Relaxed crystal structures

LaPt3P (P4/nmm), relaxed in r2SCAN:
{"group": "P4/nmm", "origin": 2, "cell": {"a": 5.789, "c": 5.512}, "sites": [["La", "2a", 0.75, 0.25, 0], ["Pt", "4e", 0, 0, 0.5], ["Pt", "2c", 0.25, 0.25, 0.142], ["P", "2c", 0.25, 0.25, 0.727]]}

LaRuRhP2 (P4/nmm), relaxed in r2SCAN:
{"group": "P4/nmm", "origin": 2, "cell": {"a": 3.991, "c": 11.225}, "sites": [["La", "2c", 0.25, 0.25, 0.2502], ["Ru", "2a", 0.75, 0.25, 0], ["Rh", "2b", 0.75, 0.25, 0.5], ["P", "2c", 0.25, 0.25, 0.8974], ["P", "2c", 0.25, 0.25, 0.6133]]}

CaRuRhP2 (P4/nmm), relaxed in r2SCAN:
{"group": "P4/nmm", "origin": 2, "cell": {"a": 4.044, "c": 9.714}, "sites": [["Ca", "2c", 0.25, 0.25, 0.2496], ["Ru", "2a", 0.75, 0.25, 0], ["Rh", "2b", 0.75, 0.25, 0.5], ["P", "2c", 0.25, 0.25, 0.8816], ["P", "2c", 0.25, 0.25, 0.629]]}

LaRu2AsP (P4/nmm), relaxed in r2SCAN:
{"group": "P4/nmm", "origin": 2, "cell": {"a": 4.089, "c": 11.03}, "sites": [["La", "2c", 0.25, 0.25, 0.2458], ["Ru", "2a", 0.75, 0.25, 0], ["Ru", "2b", 0.75, 0.25, 0.5], ["P", "2c", 0.25, 0.25, 0.8983], ["As", "2c", 0.25, 0.25, 0.6151]]}

LaRu2AsP (P4/nmm), relaxed in PBEsol:
{"group": "P4/nmm", "origin": 2, "cell": {"a": 4.082, "c": 10.605}, "sites": [["La", "2c", 0.25, 0.25, 0.2467], ["Ru", "2a", 0.75, 0.25, 0], ["Ru", "2b", 0.75, 0.25, 0.5], ["P", "2c", 0.25, 0.25, 0.8936], ["As", "2c", 0.25, 0.25, 0.6202]]}

BaNi2AsP (P4/nmm), relaxed in r2SCAN:
{"group": "P4/nmm", "origin": 2, "cell": {"a": 3.989, "c": 12.07}, "sites": [["Ba", "2c", 0.25, 0.25, 0.2422], ["Ni", "2a", 0.75, 0.25, 0], ["Ni", "2b", 0.75, 0.25, 0.5], ["P", "2c", 0.25, 0.25, 0.9147], ["As", "2c", 0.25, 0.25, 0.599]]}

SrNi2AsP (P4/nmm), relaxed in r2SCAN:
{"group": "P4/nmm", "origin": 2, "cell": {"a": 3.969, "c": 11.131}, "sites": [["Sr", "2c", 0.25, 0.25, 0.2417], ["Ni", "2a", 0.75, 0.25, 0], ["Ni", "2b", 0.75, 0.25, 0.5], ["P", "2c", 0.25, 0.25, 0.9058], ["As", "2c", 0.25, 0.25, 0.6088]]}

BaNiPdP2 (P4/nmm), relaxed in r2SCAN:
{"group": "P4/nmm", "origin": 2, "cell": {"a": 4.059, "c": 11.96}, "sites": [["Ba", "2c", 0.25, 0.25, 0.2427], ["Ni", "2a", 0.75, 0.25, 0], ["Pd", "2b", 0.75, 0.25, 0.5], ["P", "2c", 0.25, 0.25, 0.9183], ["P", "2c", 0.25, 0.25, 0.6074]]}

BaNi2GeP (P4/nmm), relaxed in r2SCAN:
{"group": "P4/nmm", "origin": 2, "cell": {"a": 3.991, "c": 12.164}, "sites": [["Ba", "2c", 0.25, 0.25, 0.2382], ["Ni", "2a", 0.75, 0.25, 0], ["Ni", "2b", 0.75, 0.25, 0.5], ["P", "2c", 0.25, 0.25, 0.9149], ["Ge", "2c", 0.25, 0.25, 0.5961]]}

RbNi2AsP (P4/nmm), relaxed in r2SCAN:
{"group": "P4/nmm", "origin": 2, "cell": {"a": 3.937, "c": 13.23}, "sites": [["Rb", "2c", 0.25, 0.25, 0.2419], ["Ni", "2a", 0.75, 0.25, 0], ["Ni", "2b", 0.75, 0.25, 0.5], ["P", "2c", 0.25, 0.25, 0.9227], ["As", "2c", 0.25, 0.25, 0.5902]]}

RaNi2GeP (P4/nmm), relaxed in r2SCAN:
{"group": "P4/nmm", "origin": 2, "cell": {"a": 4.02, "c": 12.545}, "sites": [["Ra", "2c", 0.25, 0.25, 0.2383], ["Ni", "2a", 0.75, 0.25, 0], ["Ni", "2b", 0.75, 0.25, 0.5], ["P", "2c", 0.25, 0.25, 0.9188], ["Ge", "2c", 0.25, 0.25, 0.5919]]}

SrNi2GeP (P4/nmm), relaxed in r2SCAN:
{"group": "P4/nmm", "origin": 2, "cell": {"a": 4.036, "c": 10.39}, "sites": [["Sr", "2c", 0.25, 0.25, 0.2412], ["Ni", "2a", 0.75, 0.25, 0], ["Ni", "2b", 0.75, 0.25, 0.5], ["P", "2c", 0.25, 0.25, 0.8976], ["Ge", "2c", 0.25, 0.25, 0.6114]]}

SrNi2GeP (P4/nmm), relaxed in PBEsol:
{"group": "P4/nmm", "origin": 2, "cell": {"a": 4.018, "c": 10.054}, "sites": [["Sr", "2c", 0.25, 0.25, 0.2415], ["Ni", "2a", 0.75, 0.25, 0], ["Ni", "2b", 0.75, 0.25, 0.5], ["P", "2c", 0.25, 0.25, 0.8925], ["Ge", "2c", 0.25, 0.25, 0.6178]]}

BaPd2GeP (P4/nmm), relaxed in r2SCAN:
{"group": "P4/nmm", "origin": 2, "cell": {"a": 4.336, "c": 11.521}, "sites": [["Ba", "2c", 0.25, 0.25, 0.2407], ["Pd", "2a", 0.75, 0.25, 0], ["Pd", "2b", 0.75, 0.25, 0.5], ["P", "2c", 0.25, 0.25, 0.9022], ["Ge", "2c", 0.25, 0.25, 0.605]]}
